Relaxed structures: MgS0.3125Te0.6875/Zn0.3125Mg0.6875Se0.3125Te0.6875 on MgS0.3125Te0.6875(001)

Each layer is strained to the substrate's lattice, and an alloy is one quasirandom cell.

Bulk Zn0.3125Mg0.6875Se0.3125Te0.6875, strained in its (001) plane (11 Mg, 5 Se, 11 Te and 5 Zn atoms), relaxed in r2SCAN+rVV10:
32
Lattice="8.7681 0 0 0 8.7681 0 0 0 12.2858" pbc="T T T"
Mg 8.707 4.359 0.542
Zn 8.626 0.023 0.654
Mg 4.417 4.492 0.658
Mg 4.555 8.695 0.735
Te 2.104 8.762 2.083
Se 6.671 0.064 2.214
Te 2.149 4.411 2.194
Te 6.599 4.324 2.327
Zn 6.605 2.06 3.735
Mg 6.605 6.737 3.73
Mg 2.191 2.165 3.781
Mg 2.163 6.626 3.844
Te 4.488 2.122 5.346
Te 8.688 2.125 5.367
Te 4.429 6.616 5.445
Te 8.721 6.609 5.469
Zn 4.423 0.019 6.94
Zn 8.752 0.008 6.934
Mg 4.539 4.339 7.079
Mg 8.63 4.347 7.057
Te 2.192 8.759 8.39
Te 6.598 0.042 8.463
Se 6.609 4.324 8.645
Te 2.176 4.42 8.573
Zn 6.667 2.209 9.972
Mg 2.052 2.138 10.098
Mg 6.588 6.51 10.065
Mg 2.165 6.659 10.22
Te 4.483 2.18 11.441
Se 8.64 2.095 11.499
Se 4.436 6.615 11.502
Se 8.695 6.669 11.572

A superlattice of the two layers (41 Mg, 9 S, 6 Se, 33 Te and 7 Zn atoms), relaxed in r2SCAN:
96
Lattice="8.7681 0 0 0 8.7681 0 0 0 36.9315" pbc="T T T"
Mg 4.424 4.361 0.782
Mg 8.733 4.38 0.77
Mg 0.161 8.737 1.046
Mg 4.221 0.008 1.082
Te 2.178 4.391 2.404
Te 6.596 4.418 2.494
S 2.164 8.729 2.515
Te 6.603 8.724 2.577
Mg 2.017 2.038 3.875
Mg 2.183 6.695 4
Mg 6.769 2.223 4.132
Mg 6.59 6.531 4.275
S 0.094 2.198 5.43
Te 4.309 2.215 5.408
S 4.303 6.549 5.379
S 0.09 6.553 5.399
Mg 0.041 8.747 6.619
Mg 0.202 4.395 6.731
Mg 4.353 8.58 6.758
Mg 4.189 4.568 6.876
S 2.158 4.415 8.293
Te 6.61 4.408 8.284
Te 6.615 8.741 8.305
Te 2.156 8.741 8.375
Mg 2.197 2.399 9.764
Mg 2.165 6.369 9.81
Mg 6.566 2.187 9.973
Mg 6.57 6.578 10.011
Te 0.072 2.19 11.558
Te 4.305 2.2 11.583
Te 0.059 6.571 11.565
Te 4.297 6.569 11.592
Mg 0.008 4.396 13.214
Mg 4.138 0.003 13.315
Mg 4.352 4.381 13.288
Mg 0.219 8.743 13.26
Te 6.591 8.732 14.67
S 2.144 8.729 14.819
Te 6.606 4.425 14.897
Te 2.136 4.43 14.964
Mg 1.982 1.963 16.273
Mg 6.764 2.105 16.371
Mg 2.155 6.816 16.445
Mg 6.598 6.678 16.511
Te 4.351 2.124 17.693
S 4.383 6.67 17.694
S 0.01 2.048 17.769
S 8.758 6.726 17.767
Mg 0.012 4.387 18.852
Mg 4.378 4.571 18.995
Zn 8.691 0 19.087
Mg 4.5 8.61 19.209
Se 6.682 0.044 20.599
Te 6.619 4.34 20.608
Te 2.153 4.431 20.594
Te 2.099 8.724 20.6
Zn 6.608 2.09 22.079
Mg 6.636 6.706 22.107
Mg 2.196 2.194 22.199
Mg 2.166 6.575 22.321
Te 4.507 2.143 23.739
Te 8.676 2.145 23.761
Te 4.467 6.611 23.857
Te 8.706 6.603 23.907
Zn 4.435 0.032 25.345
Zn 8.749 0.027 25.347
Mg 4.547 4.339 25.498
Mg 8.623 4.339 25.486
Te 2.197 0.004 26.811
Te 6.601 0.055 26.891
Te 2.18 4.418 26.992
Se 6.606 4.332 27.074
Zn 6.66 2.22 28.412
Mg 2.043 2.146 28.538
Mg 6.594 6.517 28.492
Mg 2.171 6.657 28.639
Se 8.633 2.114 29.946
Te 4.479 2.182 29.886
Se 4.444 6.608 29.941
Se 8.697 6.667 30.007
Mg 8.682 4.372 31.295
Zn 8.624 0.028 31.383
Mg 4.445 4.488 31.395
Mg 4.563 8.69 31.459
Te 2.111 0.005 32.799
Te 2.156 4.389 32.907
Se 6.667 0.064 32.966
Te 6.596 4.33 33.118
Zn 6.603 2.048 34.529
Mg 2.184 2.162 34.525
Mg 2.179 6.613 34.522
Mg 6.603 6.757 34.521
Te 4.452 2.083 36.126
Te 8.715 2.091 36.154
Te 0.012 6.653 36.19
Te 4.382 6.668 36.191
